Relaxed surfaces of Y2NiInSn5 (Amm2)

Miller indices refer to the conventional cell with roughly a = 4.4 Å, b = 4.4 Å, c = 23.6 Å. A slab's termination, or an adsorbate's site, needn't be the most stable one. Unless it was free, the lattice is the bulk crystal's, which may come from another functional.

A (001) slab (1 In, 1 Ni, 5 Sn and 2 Y atoms), relaxed in r2SCAN with the first 4 atoms held:
9
Lattice="4.3824 0 0 0 4.3515 0 0 0 24.1172" pbc="T T F"
Y 0 2.176 10.291
Sn 2.191 0 11.417
Sn 2.191 2.176 13.317
Y 0 0 14.028
Sn 2.191 2.176 7.586
In 0 0 7.757
Ni 2.191 0 8.965
Sn 2.191 0 16.51
Sn 0 2.176 16.568

A (001) slab (1 In, 1 Ni, 5 Sn and 2 Y atoms), relaxed in r2SCAN with the first 4 atoms held:
9
Lattice="4.3824 0 0 0 4.3515 0 0 0 24.5349" pbc="T T F"
In 0 0 10.507
Sn 2.191 2.176 10.603
Ni 2.191 0 11.855
Y 0 2.176 13.148
Sn 0 0 7.596
Sn 2.191 2.176 7.663
Sn 2.191 0 14.273
Sn 2.191 2.176 16.412
Y 0 0 16.544

A (113) slab (4 In, 4 Ni, 20 Sn and 8 Y atoms), relaxed in r2SCAN with the first 18 atoms held:
36
Lattice="6.1758 0 0 -1.5768 12.5461 0 0 0 24.9994" pbc="T T F"
Sn -0.044 8.017 10.52
Sn 3.044 8.03 10.525
Ni 4.577 12.495 10.637
Sn 1.511 4.532 10.797
Y 3.066 1.15 11.114
Y 4.599 5.193 11.059
Sn -0.022 2.197 11.53
In -0.044 10.672 11.574
Sn 3.044 10.762 11.61
Sn -0.022 6.89 13.395
Sn 3.066 6.877 13.389
Ni 1.511 11.355 13.507
Sn 4.621 3.392 13.666
Y 1.533 4.054 13.929
Y 0 0.01 13.984
Sn 3.088 1.057 14.4
In 3.066 9.532 14.444
Sn -0.022 9.622 14.48
Sn 3.215 8.927 7.644
Sn 4.742 5.599 7.817
Sn 0.024 9.237 7.787
Sn 2.895 3.528 8.311
Y 1.543 6.356 8.266
Ni 3.294 1.169 8.47
Y -0.194 2.354 8.499
In 3.101 11.646 8.583
Sn -0.084 12.036 8.598
Sn 3.114 5.771 16.203
Sn 0.003 5.69 16.274
Ni 4.667 10.279 16.428
Y 1.433 11.422 16.646
Sn 1.614 2.071 16.691
Y 4.688 2.833 16.654
Sn 5.916 0.008 17.29
In 0.042 8.392 17.261
Sn 3.037 8.535 17.29

A (115) slab (5 In, 5 Ni, 25 Sn and 10 Y atoms), relaxed in r2SCAN with the first 14 atoms held:
45
Lattice="6.1758 0 0 1.4892 13.9837 0 0 0 27.1473" pbc="T T F"
Sn 3.044 4.357 11.56
Y 1.489 7.387 11.714
Sn 3.022 10.261 11.765
Sn 6.11 10.273 11.773
Ni 6.154 0.636 12.799
In 3.022 12.643 13.342
Sn 6.11 12.724 13.396
Y 3.066 1.714 13.513
Sn 1.511 5.089 13.896
Sn 6.154 2.653 14.134
Y 4.599 5.682 14.289
Sn 3.044 8.569 14.348
Sn 6.132 8.557 14.34
Ni 4.577 12.915 15.374
Sn 4.284 1.203 7.844
In 1.236 2.309 8.23
Ni 5.202 3.472 8.596
Sn 1.503 8.297 8.574
Y 2.929 5.32 8.688
Sn 5.99 5.953 8.766
Sn 6.155 11.982 9.085
Y 4.591 9.043 9.206
Sn 2.996 12.013 9.327
Ni 3.225 2.526 9.842
In 4.618 0.444 10.753
Sn 1.598 0.599 10.785
Y 6.077 3.524 11.093
Sn 4.622 6.764 11.311
In 6.15 10.939 15.908
Sn 3.002 11.012 15.896
Y 0.002 0.021 16.077
Sn 3.057 1.036 16.636
Sn 4.684 3.449 16.578
Y 1.581 3.906 16.79
Sn 6.21 6.873 16.874
Sn 3.078 6.801 17.067
Ni 1.566 11.252 17.983
Y 4.512 12.338 18.37
In 3.142 9.296 18.451
Sn 6.123 9.365 18.496
Sn 1.72 1.25 19.314
Y 4.72 2.096 19.35
Sn 3.568 5.002 19.3
Sn 7.384 13.245 19.333
Sn 0.982 3.991 20.018

A (011) slab (6 In, 6 Ni, 30 Sn and 12 Y atoms), relaxed in r2SCAN with the first 20 atoms held:
54
Lattice="8.7649 0 0 0 11.8611 0 0 0 28.1329" pbc="T T F"
Sn 2.191 2.985 11.928
Sn 6.574 2.985 11.928
Sn 0 6.068 12.503
Sn 4.382 6.068 12.503
In 0 8.877 13.027
In 4.382 8.877 13.027
Ni 2.191 10.202 13.274
Ni 6.574 10.202 13.274
Sn 2.191 0.719 13.718
Sn 6.574 0.719 13.718
Y 0 3.286 14.197
Y 4.382 3.286 14.197
Sn 2.191 5.683 14.644
Sn 6.574 5.683 14.644
Sn 2.191 8.572 15.183
Sn 6.574 8.572 15.183
Y 0 11.074 15.65
Y 4.382 11.074 15.65
Sn 2.191 2.187 16.205
Sn 6.574 2.187 16.205
Sn 6.574 5.35 7.602
Sn 4.51 7.298 8.312
Sn 8.638 7.298 8.312
In 0.032 10.273 8.597
In 4.351 10.273 8.597
Sn 2.191 1.921 9.194
Sn 6.574 1.888 9.223
Ni 6.574 11.312 9.393
Ni 2.191 11.343 9.5
Y 4.387 4.173 9.938
Y 8.76 4.173 9.938
Sn 2.191 6.514 10.11
Sn 6.574 6.536 10.441
Sn 2.191 9.329 10.898
Sn 6.574 9.41 10.889
Y 0.015 0.24 11.281
Y 4.367 0.24 11.281
Sn 4.448 5.198 16.883
Sn 8.699 5.198 16.883
In 4.402 7.982 17.386
In 8.745 7.982 17.386
Ni 2.191 9.366 17.564
Ni 6.574 9.481 17.562
Sn 2.191 11.799 17.841
Sn 6.574 0.064 18.18
Y 0.054 2.394 18.518
Y 4.328 2.394 18.518
Sn 2.191 4.907 18.835
Sn 6.574 4.883 18.984
Y 0.112 10.267 19.545
Y 4.271 10.267 19.545
Sn 2.191 7.747 19.631
Sn 6.574 7.825 19.615
Sn 2.191 0.778 20.533

A (111) slab (4 In, 4 Ni, 20 Sn and 8 Y atoms), relaxed in r2SCAN with the first 13 atoms held:
36
Lattice="6.1758 0 0 1.533 11.7616 0 0 0 26.8834" pbc="T T F"
Sn 3.088 9.047 11.099
In 6.176 8.952 11.086
Sn 1.555 2.808 11.83
Y 4.643 3.513 11.923
Ni 1.555 10.086 12.794
Y 4.643 11.367 12.963
Sn 6.198 0.722 13.111
Sn 3.11 5.714 13.772
Sn 6.198 5.729 13.774
In 3.11 8.547 14.147
Sn 6.198 8.642 14.16
Sn 4.665 2.403 14.891
Y 1.577 3.108 14.985
Sn 3.306 6.305 7.659
Sn 6.322 6.671 7.776
In 3.103 9.245 8.051
Sn 6.313 9.59 8.056
Sn 4.727 3.147 8.656
Y 1.574 3.934 8.917
Ni 4.626 10.496 9.716
Sn 3.077 1.177 9.891
Y 6.157 0.017 10.041
Sn 3.075 6.143 10.661
Sn 6.137 6.063 10.705
Ni 4.646 9.674 15.9
Sn 3.033 0.364 16.013
Y 1.553 10.951 16.07
Sn 3.174 5.236 16.741
Sn 6.234 5.276 16.818
Sn 3.224 8.058 17.314
In 6.284 8.1 17.27
Y 4.72 2.597 17.913
Sn 1.656 1.895 18.097
Ni 1.747 9.665 18.454
Y 4.606 10.634 18.649
Sn 5.977 0.11 19.373
